Relaxed surfaces of Ag16AsAl15Te8Se24 (P1)

Miller indices refer to the conventional cell with roughly a = 12.6 Å, b = 13.4 Å, c = 12.2 Å, alpha = 117.0°, beta = 62.5°, gamma = 102.1°. A slab's termination, or an adsorbate's site, needn't be the most stable one. Unless it was free, the lattice is the bulk crystal's, which may come from another functional.

A (1-32) slab (48 Ag, 45 Al, 3 As, 72 Se and 24 Te atoms), relaxed in r2SCAN with the first 64 atoms held:
192
Lattice="20.4893 0 0 8.3043 18.897 0 0 0 25.6262" pbc="T T F"
Se 23.845 12.424 11.532
Se 17.217 14.714 11.543
Se 16.084 0.656 11.599
Se 9.481 2.986 11.589
Ag 12.163 3.242 11.631
Se 2.732 5.375 11.578
Ag 19.434 7.836 11.625
Se 9.875 10.043 11.571
Se 10.568 17.17 11.604
Ag 13.279 17.404 11.612
Al 8.6 0.743 11.729
Se 6.237 0.836 11.686
Ag 18.764 0.805 11.654
Ag 5.395 5.379 11.671
Ag 6.03 12.553 11.676
Ag 19.918 14.913 11.676
Al 1.755 3.186 11.847
Se 16.753 7.712 11.825
Al 9.043 7.805 11.827
Al 22.931 10.216 11.828
Ag 12.5 10.401 11.826
Al 23.485 17.335 11.849
Se 19.846 3.245 11.86
Al 15.747 5.531 11.901
Se 13.334 5.633 11.885
Se 6.637 7.775 11.943
Al 16.255 12.529 11.867
Al 9.646 14.954 11.855
Se 21.083 17.335 11.948
Se 20.525 10.274 11.958
Se 13.862 12.693 11.958
Se 7.241 14.946 11.994
Ag 23.348 13.793 13.742
Se 17.73 18.552 13.72
Se 16.58 4.335 13.803
Se 9.961 6.714 13.774
Se 23.843 9.115 13.765
Se 17.186 11.461 13.803
Se 10.557 13.863 13.798
Ag 16.66 16.112 13.751
Se 24.396 16.226 13.776
Ag 10.08 18.61 13.823
As 5.068 1.684 13.928
Se 2.496 2.242 13.894
Ag 8.924 4.239 13.905
Al 18.974 4.215 13.887
Al 12.368 6.593 13.871
Ag 22.785 6.682 13.889
Al 5.751 8.905 13.88
Al 19.591 11.321 13.927
Ag 9.641 11.386 13.895
Al 12.955 13.744 13.933
Al 26.796 16.036 13.924
Al 20.125 18.414 13.881
Te 12.806 1.925 13.998
Ag 15.576 1.87 13.952
Te 6.134 4.142 14.041
Te 13.355 9.007 14.044
Ag 16.114 9.029 14.047
Te 6.853 11.266 13.979
Te 13.904 16.169 14.03
Te 27.79 18.435 14.014
Te 20.018 6.604 14.058
Te 20.581 13.726 14.094
Se 5.804 0.4 6.836
Se 19.648 2.79 6.922
Se 13.396 12.364 6.895
Se 20.737 16.951 6.927
Se 12.946 5.232 6.964
Se 6.293 7.566 6.958
Se 20.183 10.008 6.951
Se 6.879 14.682 6.991
Se 16.957 7.899 7.518
Se 9.968 10.438 7.479
Se 16.306 0.862 7.639
Se 9.663 3.17 7.621
Se 3.014 5.515 7.606
Se 24.038 12.71 7.559
Se 17.409 14.878 7.609
Se 10.772 17.386 7.633
Ag 8.087 0.969 7.894
Ag 15.248 5.817 7.942
Ag 8.601 8.192 7.939
Ag 22.508 10.543 7.916
Ag 23.028 17.581 7.937
Ag 21.918 3.337 7.995
Al 19.243 8.223 8.03
Al 12.283 10.687 8.006
Ag 15.7 12.721 7.966
Ag 9.19 15.229 7.982
Al 18.629 1.12 8.119
Al 11.975 3.503 8.111
Al 5.328 5.834 8.092
Al 5.86 12.957 8.094
Al 19.721 15.253 8.079
Al 13.103 17.651 8.079
Ag 5.42 1.452 9.183
Ag 19.202 3.852 9.259
Ag 12.586 6.407 9.289
Ag 13.13 13.308 9.342
Se 6.287 4.126 9.438
Se 20.149 6.518 9.405
Ag 5.964 8.481 9.395
Ag 19.856 10.861 9.401
Ag 27.034 15.588 9.435
Se 14.063 15.956 9.446
Ag 20.446 17.943 9.352
Se 12.941 1.8 9.46
Se 13.094 9.105 9.499
Se 6.751 11.228 9.452
Se 20.694 13.586 9.466
Se 27.897 18.32 9.475
Al 15.356 1.818 9.606
Al 8.712 4.118 9.59
Al 22.565 6.504 9.555
As 15.805 8.739 9.629
Al 9.158 11.223 9.575
Al 23.11 13.612 9.559
Al 16.484 15.894 9.554
Al 9.828 18.324 9.612
Te 9.792 6.491 9.727
Te 23.665 8.865 9.736
Te 17.663 18.23 9.683
Te 16.451 4.193 9.779
Te 17.02 11.143 9.755
Te 10.352 13.549 9.799
Te 24.239 15.958 9.775
Te 2.661 1.768 9.855
Se 13.107 5.418 15.829
Se 6.477 7.682 15.817
Se 7.027 14.808 15.849
Se 20.891 17.254 15.849
Se 19.684 3.048 15.863
Se 20.332 10.12 15.865
Se 13.689 12.514 15.862
Se 6.044 0.683 16.1
Al 18.708 0.87 16.145
Al 12.077 3.261 16.138
Al 5.989 12.633 16.076
Se 24.047 12.64 16.074
Se 9.664 3.138 16.243
Se 2.996 5.525 16.243
Al 5.399 5.556 16.18
Al 19.287 7.971 16.176
Al 12.64 10.36 16.173
Se 17.464 15.003 16.186
Al 19.888 15.097 16.197
Ag 23.652 17.071 16.181
Se 10.81 17.396 16.191
Al 13.234 17.446 16.243
Ag 8.809 0.362 16.286
Se 16.302 0.81 16.29
Ag 15.893 5.123 16.296
Ag 9.274 7.48 16.277
Se 16.876 7.855 16.319
Ag 23.182 9.971 16.271
Se 10.229 10.244 16.257
Ag 16.484 12.276 16.295
Ag 9.829 14.648 16.285
Ag 1.959 2.852 16.439
Ag 5.47 9.396 17.537
Ag 11.563 0.021 17.596
Al 1.439 0.106 17.574
Al 15.312 2.548 17.568
Al 8.665 4.835 17.57
Ag 18.725 4.756 17.612
Ag 12.094 7.096 17.581
Al 22.521 7.246 17.57
Al 15.866 9.583 17.591
Ag 19.289 11.79 17.611
Al 9.206 11.951 17.556
Ag 12.618 14.145 17.607
Ag 26.393 16.464 17.562
Al 16.446 16.633 17.574
Ag 4.83 2.334 17.72
Se 6.9 11.626 18.034
Se 13.009 2.24 18.074
Se 6.361 4.54 18.096
Se 20.228 6.943 18.107
Se 13.562 9.3 18.095
Se 20.768 13.934 18.114
Se 14.151 16.306 18.117
Se 27.924 18.664 18.051
As 23.212 13.544 18.258
Te 23.967 15.986 18.654
Te 23.608 9.108 18.849
Te 16.368 4.397 18.9
Te 9.737 6.702 18.863
Te 16.924 11.46 18.877
Te 10.252 13.821 18.868
Te 17.534 18.475 18.896
Te 2.463 1.948 18.956

A (1-32) slab (48 Ag, 45 Al, 3 As, 72 Se and 24 Te atoms), relaxed in r2SCAN with the first 64 atoms held:
192
Lattice="20.4893 0 0 8.3043 18.897 0 0 0 25.6687" pbc="T T F"
Se 10.523 13.639 11.532
Se 2.754 1.801 11.586
Se 16.637 4.202 11.577
Se 9.979 6.548 11.615
Ag 16.142 8.88 11.554
Se 23.839 8.95 11.61
Ag 9.453 11.199 11.563
Se 17.189 11.313 11.588
Ag 23.362 13.697 11.635
Se 17.678 18.319 11.615
Al 5.161 1.68 11.683
Ag 15.578 1.769 11.701
Al 19.034 3.992 11.691
Al 12.385 6.408 11.739
Ag 22.923 6.473 11.707
Al 5.748 8.831 11.744
Al 19.589 11.124 11.735
Al 12.918 13.501 11.692
As 26.655 15.668 11.739
Se 24.083 16.227 11.706
Ag 10.022 18.223 11.716
Al 20.072 18.199 11.699
Te 20.135 6.354 11.79
Te 6.697 11.256 11.842
Te 20.584 13.522 11.826
Te 13.903 15.909 11.81
Ag 16.674 15.854 11.764
Te 12.811 1.691 11.87
Te 6.148 4.094 11.855
Ag 8.908 4.116 11.859
Te 13.374 8.813 11.906
Te 27.721 18.126 11.853
Se 5.845 0.519 13.675
Se 19.707 2.809 13.686
Se 13.057 5.265 13.747
Se 6.388 7.648 13.742
Se 20.275 9.978 13.732
Se 13.525 12.367 13.722
Se 20.669 17.035 13.715
Ag 8.52 0.648 13.819
Ag 1.918 3.008 13.819
Ag 15.768 5.499 13.755
Ag 9.068 7.797 13.797
Se 17.031 7.828 13.829
Ag 22.956 10.234 13.775
Ag 16.188 12.371 13.814
Ag 9.738 14.828 13.768
Al 19.394 7.735 13.872
Al 18.744 0.624 14.01
Al 12.135 3.049 13.998
Al 5.485 5.43 13.993
Se 10.15 10.237 14.003
Al 12.548 10.178 13.991
Al 6.051 12.523 14.044
Se 24.128 12.625 14.028
Se 7.058 14.704 13.969
Al 19.837 14.797 13.971
Al 13.235 17.208 13.971
Ag 23.293 17.393 13.969
Se 16.352 0.788 14.101
Se 9.731 3.041 14.137
Se 3.083 5.43 14.091
Se 17.431 14.767 14.087
Se 10.829 17.267 14.102
Se 12.987 1.835 6.909
Se 20.24 6.414 6.886
Se 13.615 8.8 6.932
Se 7.023 11.096 6.854
Se 20.826 13.511 6.925
Se 14.172 15.886 6.871
Se 28.025 18.287 6.921
Se 6.586 4.175 7.108
Te 10.353 13.436 7.319
Te 2.509 1.748 7.398
As 8.897 3.788 7.353
Te 16.287 4.121 7.39
Te 9.694 6.359 7.427
Te 23.483 8.826 7.433
Te 16.865 11.199 7.416
Te 17.339 18.344 7.395
Te 24.036 15.939 7.483
Ag 5.194 2.221 8.018
Ag 18.98 4.477 8.025
Ag 12.344 6.841 8.017
Ag 5.68 9.251 8.036
Al 8.979 11.334 8.015
Ag 13.008 13.912 8.007
Ag 26.726 16.352 8.037
Al 9.529 18.466 8.015
Ag 20.01 18.8 8
Al 14.957 1.994 8.051
Al 22.179 6.662 8.069
Al 15.583 9.033 8.067
Ag 19.544 11.593 8.063
Al 22.769 13.757 8.1
Al 16.108 16.15 8.055
Ag 19.616 7.349 9.229
Ag 6.373 12.114 9.155
Ag 20.117 14.478 9.228
Ag 13.51 16.863 9.185
Ag 18.969 0.235 9.261
Ag 12.269 2.65 9.28
Ag 5.68 5.121 9.324
Ag 12.979 9.696 9.279
Se 16.144 0.477 9.429
Se 2.893 5.142 9.433
Se 16.807 7.506 9.401
Se 10.138 9.794 9.403
Se 10.711 16.972 9.425
Se 23.996 12.263 9.473
Al 9.752 14.735 9.498
Se 17.311 14.652 9.452
Al 1.88 2.946 9.628
Se 9.522 2.864 9.585
Al 15.743 5.335 9.627
Al 16.308 12.447 9.633
Se 7.378 14.632 9.614
Al 8.551 0.628 9.668
Al 9.07 7.615 9.65
Al 22.944 10.075 9.655
Al 23.355 17.214 9.653
Se 6.127 0.547 9.811
Se 19.954 2.817 9.81
Se 20.942 17.111 9.756
Se 13.337 5.254 9.862
Se 6.667 7.652 9.861
Se 20.531 9.961 9.857
Se 13.903 12.317 9.853
Se 20.215 6.562 15.81
Se 13.036 1.886 15.9
Se 6.373 4.209 15.866
As 15.862 8.915 15.945
Se 6.864 11.274 15.911
Se 20.783 13.675 15.874
Se 14.14 16.028 15.856
Se 27.973 18.362 15.898
Al 22.623 6.547 16.012
Se 13.182 9.087 16.006
Al 9.273 11.253 16.018
Al 23.199 13.647 16.012
Al 16.554 15.963 16.003
Al 15.443 1.878 16.058
Al 8.78 4.178 16.053
Te 16.574 4.234 16.114
Te 9.886 6.541 16.148
Te 23.748 8.909 16.104
Al 9.898 18.34 16.059
Te 17.701 18.313 16.142
Ag 5.622 1.557 16.192
Te 2.739 1.791 16.171
Ag 19.442 3.919 16.179
Ag 12.771 6.387 16.231
Ag 20.039 11.03 16.233
Te 17.165 11.288 16.19
Te 10.454 13.594 16.17
Te 24.334 16.009 16.161
Ag 20.586 18.143 16.226
Ag 6.1 8.634 16.289
Ag 13.334 13.415 16.268
Ag 27.174 15.755 16.443
Ag 19.317 8.321 17.521
Al 8.124 1.083 17.642
Ag 18.696 1.243 17.573
Al 21.95 3.473 17.644
Ag 12.027 3.638 17.597
Ag 5.368 5.908 17.597
Al 15.304 5.862 17.644
Ag 19.84 15.441 17.573
Ag 13.154 17.755 17.579
Al 8.592 8.172 17.669
Al 22.526 10.559 17.653
Ag 12.391 10.895 17.692
Al 15.848 12.942 17.684
Ag 6.003 13.036 17.655
Al 9.213 15.248 17.711
Al 23.08 17.677 17.667
Se 2.696 5.451 18.048
Se 23.775 12.531 18.032
Se 17.143 14.887 18.042
Se 16.029 0.753 18.07
Se 9.364 3.057 18.069
Se 16.601 7.826 18.051
Se 9.758 10.187 18.087
Se 10.477 17.223 18.074
Se 6.101 0.832 18.669
Se 19.926 3.225 18.666
Se 13.294 5.61 18.688
Se 6.6 7.86 18.74
Se 20.512 10.275 18.699
Se 21.063 17.408 18.703
Se 13.851 12.736 18.759
Se 7.255 14.947 18.857

A (112) slab (48 Ag, 45 Al, 3 As, 72 Se and 24 Te atoms), relaxed in r2SCAN with the first 64 atoms held:
192
Lattice="20.49 0 0 -8.4911 19.0156 0 0 0 25.6396" pbc="T T F"
Te 4.8 10.351 11.505
Te 19.29 0.945 11.62
Al 18.378 3.407 11.639
Te 12.098 5.689 11.6
Te -1.805 8.036 11.593
Ag 7.572 10.304 11.584
Te 11.515 12.797 11.606
Te -2.388 15.148 11.622
Te 4.276 17.622 11.638
Ag 1.568 0.803 11.736
Te 5.442 3.139 11.666
Ag 8.205 3.201 11.701
Se 16.008 3.489 11.725
Ag 14.846 5.888 11.665
Al 11.08 8.083 11.74
Al -2.803 10.448 11.734
Al 3.793 12.803 11.669
Ag 0.384 15.121 11.731
Al 10.461 15.18 11.721
Al -3.415 17.542 11.658
Se 9.271 0.763 11.782
Al 11.658 0.979 11.754
Se 2.103 5.484 11.844
Al 4.515 5.572 11.765
Ag 0.972 7.882 11.8
Se 1.405 12.652 11.848
Ag 14.291 12.765 11.809
Se -5.818 17.386 11.814
Ag 7.054 17.497 11.813
Se 8.688 7.907 11.88
Se 15.29 10.293 11.883
Se 8.063 15.014 11.867
As 14.966 1.944 13.583
Se -1.207 4.385 13.65
Se -2.456 18.627 13.573
Se 5.364 6.701 13.722
Se 12.004 9.126 13.704
Se -1.884 11.48 13.712
Se 4.748 13.755 13.666
Se 11.416 16.185 13.69
Al -0.057 18.653 13.728
Se 12.387 2.041 13.782
Al 1.192 4.387 13.779
Al 7.763 6.764 13.792
Al 14.408 9.194 13.832
Al 0.521 11.529 13.792
Al 7.159 13.84 13.766
Al -6.671 16.262 13.769
Ag 11.282 4.457 13.931
Ag 4.126 9.084 13.904
Ag 10.703 11.479 13.905
Se 8.032 11.599 13.923
Ag 3.665 16.185 13.926
Se 2.063 2.151 14.025
Se 8.634 4.532 14.011
Ag -2.453 6.749 13.962
Se 1.444 9.308 14.034
Se 0.968 16.484 13.96
Ag 10.301 18.568 13.986
Ag 4.735 1.918 14.074
Se 15.342 6.979 14.05
Ag -2.977 13.914 14.054
Se -5.705 14.079 14.086
Se 7.646 18.628 14.135
Te 9.088 0.856 6.75
Te 15.688 3.193 6.741
Te -6.113 17.457 6.736
Te 8.443 7.967 6.792
Te 15.023 10.394 6.774
Te 1.201 12.772 6.758
Te 7.794 15.154 6.793
Te 1.945 5.918 6.864
Se -1.644 7.754 7.473
Se 19.512 0.6 7.563
Se 5.665 2.987 7.589
Se 12.3 5.336 7.555
Se 5.094 10.206 7.558
Se 11.652 12.521 7.559
Se -2.205 14.854 7.567
Se 4.413 17.286 7.591
Ag 18.064 2.837 8.015
Al 14.615 5.062 8.037
Ag 10.831 7.539 8.037
Ag -3.101 9.924 8.019
Ag 3.557 12.389 8.024
Ag 10.162 14.713 8.045
Ag -3.746 17.024 7.978
Al 1.328 0.303 8.063
Ag 11.424 0.492 8.079
Al 7.971 2.675 8.08
Al 0.642 7.691 8.107
Al 7.391 9.846 8.083
Al 13.956 12.25 8.079
Al 0.099 14.587 8.113
Al 6.717 17.014 8.101
Ag 4.239 5.249 8.162
Ag 1.404 4.794 9.304
Se 15.585 6.837 9.276
Ag 0.562 12.021 9.312
Ag -6.562 16.652 9.315
Ag 0.059 19.012 9.292
Se 2.313 2.002 9.394
Ag 15.308 2.496 9.364
Se 8.988 4.359 9.412
Al -2.5 6.702 9.428
Ag 8.137 7.11 9.372
As 3.997 8.89 9.391
Ag 14.563 9.596 9.36
Se 8.351 11.579 9.379
Se -5.566 13.935 9.44
Ag 7.341 14.342 9.365
Se 1.089 16.312 9.421
Al 4.725 1.881 9.474
Al 11.394 4.279 9.487
Al 10.762 11.448 9.488
Al -3.156 13.825 9.492
Al 3.503 16.242 9.526
Al 10.102 18.582 9.5
Se 7.694 18.696 9.459
Se 1.36 9.392 9.553
Se -1.359 4.58 9.687
Se -2.719 18.731 9.698
Se 12.478 2.154 9.828
Se 11.787 9.283 9.781
Se -2.151 11.655 9.771
Se 4.547 14.066 9.786
Se 11.151 16.423 9.792
Se 5.479 6.714 9.914
Te 15.703 3.33 15.729
Te 9.099 1.006 15.835
Te 1.245 12.955 15.836
Te -5.969 17.672 15.837
Al 14.565 5.725 15.95
Te 1.888 5.772 15.874
Te 8.505 8.12 15.871
Te 15.157 10.527 15.931
Te 7.911 15.128 15.896
Al 1.373 0.997 16.031
Al 7.977 3.366 16.022
Al 0.756 8.129 16.03
Al 7.379 10.478 15.974
Al 0.161 15.35 15.959
Ag 18.515 3.683 16.138
Se 12.164 5.739 16.146
Se 4.951 10.471 16.103
Se 11.634 12.836 16.142
Al 14.07 12.904 16.065
Se -2.27 15.297 16.137
Al 6.826 17.506 16.068
Se 19.452 0.996 16.174
Se 5.562 3.374 16.198
Se -1.663 8.082 16.19
Ag 11.29 8.463 16.24
Ag -2.542 10.733 16.197
Ag 10.705 15.524 16.241
Se 4.396 17.559 16.158
Ag -3.16 17.986 16.154
Ag 11.886 1.191 16.323
Ag 4.674 6.094 16.278
Ag 4.033 13.153 16.261
Al 4.611 1.637 17.507
Al 11.249 4.009 17.495
Al -2.641 6.33 17.459
Al 3.992 8.812 17.511
Al 10.659 11.136 17.484
Al 3.397 15.888 17.518
Al 10.015 18.289 17.507
Ag 14.582 1.638 17.592
Ag 0.668 4.081 17.644
Ag 0.025 11.302 17.639
Ag -0.594 18.365 17.64
Ag 7.289 6.473 17.691
Ag 13.931 8.778 17.651
Ag 6.635 13.527 17.696
Ag -7.131 16.005 17.689
Se 8.329 11.414 17.945
Se 2.299 1.949 18.007
Se 8.933 4.31 17.99
Se 15.526 6.587 17.951
Se 1.667 9.136 17.991
Se 1.082 16.237 17.97
Se 7.701 18.538 18.037
Se -5.539 13.914 18.062
As -3.045 14.201 18.283
Se -2.347 11.972 18.485
Se 12.309 2.33 18.638
Se -1.685 4.574 18.576
Se 11.024 16.566 18.623
Se -2.905 18.913 18.625
Se 4.984 7.109 18.678
Se 11.636 9.424 18.654
Se 4.344 14.153 18.675

A (110) slab (32 Ag, 30 Al, 2 As, 48 Se and 16 Te atoms), relaxed in r2SCAN with the first 61 atoms held:
128
Lattice="12.2935 0 0 -0.1264 16.4865 0 0 0 29.1492" pbc="T T F"
Te 12.076 4.438 11.337
Se 6.096 0.138 11.378
Se 0.083 0.184 11.421
Te 5.923 4.438 11.39
Al 10.542 10.525 11.411
Ag 4.342 2.158 11.468
Al 10.411 6.448 11.478
Al 4.317 6.478 11.48
Se 11.752 8.445 11.505
Se 5.668 8.464 11.501
Al 4.355 10.488 11.52
Se 5.807 12.414 11.635
Se 12.002 12.427 11.627
Ag 4.226 14.56 11.622
Ag 10.497 14.615 11.577
Al 7.47 0.032 13.342
Se 8.97 1.871 13.313
Te 8.892 10.433 13.429
Al 1.356 0.125 13.454
Se 9.194 6.145 13.534
Se 3.069 6.317 13.531
Al 7.269 12.468 13.543
Se 8.602 14.465 13.481
Ag 1.411 4.25 13.557
Ag 7.373 8.104 13.556
Ag 1.179 8.246 13.552
Te 2.77 10.505 13.589
Al 1.111 12.517 13.584
Se 2.438 14.533 13.609
Se 2.839 1.998 13.674
Ag 7.487 4.015 13.662
Te 5.94 0.028 15.475
Te 11.965 0.117 15.508
Al 4.385 6.087 15.536
Al 10.579 6.09 15.512
Al 4.281 2.033 15.608
As 10.278 2.201 15.573
Se 5.634 4.024 15.612
Se 11.987 4.144 15.586
Se 6.037 12.293 15.61
Se 12.107 12.389 15.612
Ag 10.23 14.346 15.587
Se 5.852 7.985 15.744
Se 11.93 8.059 15.714
Ag 10.461 10.283 15.708
Ag 4.194 14.269 15.657
Ag 4.393 10.186 15.838
Te 8.899 5.951 17.52
Te 2.739 6.063 17.566
Se 2.356 10.073 17.598
Al 7.376 12.092 17.597
Al 1.155 12.152 17.6
Se 3.022 1.814 17.661
Ag 7.322 3.662 17.715
Al 7.305 8.008 17.66
Al 1.051 8.056 17.651
Se 8.615 10.028 17.657
Ag 1.173 3.766 17.802
Se 8.825 13.996 17.82
Se 2.629 14.05 17.812
Ag 1.124 16.277 17.792
Te -0.064 8.92 6.701
Te 5.788 9.087 6.902
Se 11.883 12.895 7.138
Se 0.256 4.592 7.202
Se 6.322 4.674 7.206
As 4.024 10.892 7.332
Se 6.01 0.273 7.45
Se 5.703 12.737 7.421
Se 12.199 0.332 7.5
Ag 11.145 6.68 7.94
Al 11.087 10.779 7.886
Ag 4.877 2.744 8.05
Ag 4.899 6.718 7.952
Ag 11.048 2.751 8.14
Al 4.794 14.799 8.053
Al 10.983 14.851 8.071
Se 8.702 2.453 9.246
Al 1.369 4.54 9.225
Al 7.444 4.56 9.226
Ag 0.914 8.448 9.232
Ag 7.11 8.383 9.2
Ag 1.07 12.372 9.313
Al 1.347 0.498 9.395
Al 7.404 0.483 9.379
Se 2.669 2.455 9.408
Se 9.283 10.54 9.379
Te 2.633 14.753 9.354
Te 8.809 14.794 9.353
Se 8.982 6.452 9.528
Se 2.983 10.534 9.531
Ag 7.37 12.368 9.481
Se 2.814 6.479 9.588
Ag 10.531 2.16 11.148
Se 9.031 1.666 17.906
Ag 7.218 16.079 17.874
Te 5.7 11.994 19.623
Al 4.325 1.619 19.689
Se 6.022 7.915 19.686
Se 12.112 7.905 19.701
Te 11.847 11.993 19.669
Se 5.375 16.059 19.744
Se 11.561 16.054 19.716
Al 10.408 1.556 19.836
Se 11.745 3.634 19.802
Se 5.655 3.678 19.808
Ag 10.285 5.94 19.931
Ag 3.755 9.967 19.881
Al 4.003 14.022 19.851
Al 10.175 14.031 19.87
Ag 4.174 5.982 19.964
Ag 9.923 9.946 19.99
Al 1.485 3.736 20.932
Al 7.651 3.716 21.017
Ag 1.441 15.745 21.076
Ag 7.602 15.832 21.061
Al 1.667 7.782 21.154
Al 7.821 7.799 21.193
Ag 1.777 11.683 21.319
Ag 7.9 11.704 21.319
Te 2.765 1.717 21.78
Se 2.38 5.657 21.936
Se 2.984 13.903 21.917
Se 9.097 13.938 21.904
Te 8.916 1.733 21.986
Se 8.554 5.67 21.956
Se 2.779 9.432 22.229
Se 8.868 9.464 22.311

A (1-10) slab (32 Ag, 30 Al, 2 As, 48 Se and 16 Te atoms), relaxed in r2SCAN with the first 62 atoms held:
128
Lattice="12.2935 0 0 0.2823 16.5995 0 0 0 29.217" pbc="T T F"
Se 6.378 5.41 11.42
Se 6.27 9.362 11.431
Ag 7.905 15.514 11.392
Al 7.753 3.444 11.465
Se 0.365 5.371 11.469
Al 1.645 7.418 11.529
Ag 7.812 11.532 11.451
Se 6.092 13.588 11.493
Se 12.302 13.594 11.512
Te 6.222 1.317 11.624
Al 1.638 3.339 11.566
Al 7.684 7.43 11.576
Ag 1.815 15.588 11.565
Te 12.247 1.291 11.716
Se 9.252 3.614 13.296
Ag 4.625 5.476 13.441
Ag 10.851 5.745 13.398
Se 9.61 15.65 13.43
Se 3.121 3.264 13.451
Se 2.955 7.576 13.543
Al 10.988 13.73 13.532
Al 4.563 1.338 13.634
Se 8.99 7.638 13.584
Ag 11.027 9.402 13.562
Ag 4.801 9.539 13.648
Te 3.231 11.823 13.623
Al 4.882 13.842 13.56
Se 3.587 15.874 13.573
Te 9.403 11.668 13.707
As 10.56 1.386 13.798
Ag 7.886 15.961 15.419
Ag 7.769 3.43 15.461
Se 6.342 13.772 15.473
Se 12.44 13.763 15.461
Ag 1.738 15.883 15.53
Se 5.916 1.487 15.619
Al 1.716 7.794 15.597
Se 0.377 9.791 15.645
Se 12.269 1.521 15.737
Ag 1.693 3.553 15.687
Te 6.205 5.728 15.708
Te 12.358 5.78 15.704
Al 7.788 7.796 15.657
Se 6.447 9.795 15.74
Al 7.744 11.827 15.712
Al 1.609 11.864 15.66
Se 3.164 7.718 17.512
Se 9.476 3.721 17.574
Se 9.262 7.73 17.566
Ag 10.828 9.895 17.618
Se 2.941 12.08 17.647
Ag 10.86 13.94 17.599
Al 4.667 1.72 17.671
Al 10.861 1.744 17.671
Se 3.352 3.737 17.746
Al 4.6 5.794 17.749
Al 10.693 5.794 17.719
Ag 4.57 9.97 17.69
Se 9.072 11.958 17.725
Ag 4.837 13.989 17.651
Te 9.463 16.331 17.686
Te 3.303 16.295 17.802
Se 6.153 4.738 6.816
Se 12.345 4.737 6.883
Se 6.428 0.923 7.251
Se 6.019 9.281 7.323
Se 12.072 9.276 7.278
Se 0.235 0.946 7.355
Te 6.306 13.573 7.412
Te 12.483 13.565 7.401
Ag 0.951 7.022 7.822
Ag 7.115 6.973 7.83
Al 7.189 3.068 7.941
Al 1.065 3.071 8.027
Ag 1.335 11.087 8.168
Ag 7.521 11.147 8.199
Al 1.453 15.594 8.257
Al 7.577 15.596 8.285
Ag 5.038 5.249 9.1
Ag 11.234 5.278 9.176
Ag 4.703 1.185 9.29
Al 11.027 9.349 9.333
Ag 10.747 1.237 9.366
Se 9.008 3.252 9.418
Te 3.22 7.358 9.448
Al 4.947 9.376 9.363
Se 9.633 15.502 9.371
Se 2.881 3.153 9.519
Te 9.332 7.321 9.527
Se 3.546 11.397 9.479
Al 4.746 13.432 9.499
Al 10.951 13.427 9.52
Se 3.449 15.524 9.455
Se 9.709 11.414 9.552
Ag 1.633 11.434 11.339
Se 12.416 9.264 11.356
Se 6.105 1.732 19.605
Se 0.412 14.282 19.649
Se 12.214 1.705 19.664
Se 12.034 5.909 19.711
Se 5.939 5.956 19.737
Al 1.72 12.302 19.693
Se 6.566 14.33 19.678
Ag 1.858 7.711 19.841
Ag 7.808 7.931 19.844
Te 0.26 10.085 19.808
Te 6.189 10.226 19.826
Al 7.834 12.336 19.764
Al 7.889 16.406 19.843
Ag 8.025 3.662 19.856
Al 1.702 16.376 19.913
Ag 1.74 3.669 19.955
Al 10.345 10.174 21.039
Ag 4.35 14.63 21.021
Ag 10.504 14.589 20.963
Ag 3.892 2.042 21.191
Ag 10.047 1.962 21.24
Al 10.248 6.111 21.226
Al 4.148 6.236 21.225
Se 3.158 12.232 21.634
Se 9.294 12.157 21.635
Se 8.985 16.417 21.878
Se 2.845 16.491 21.921
Se 9.437 8.224 21.971
Se 3.327 8.347 21.989
As 4.695 10.396 21.988
Te 2.891 4.401 22.349
Te 9.013 4.272 22.353
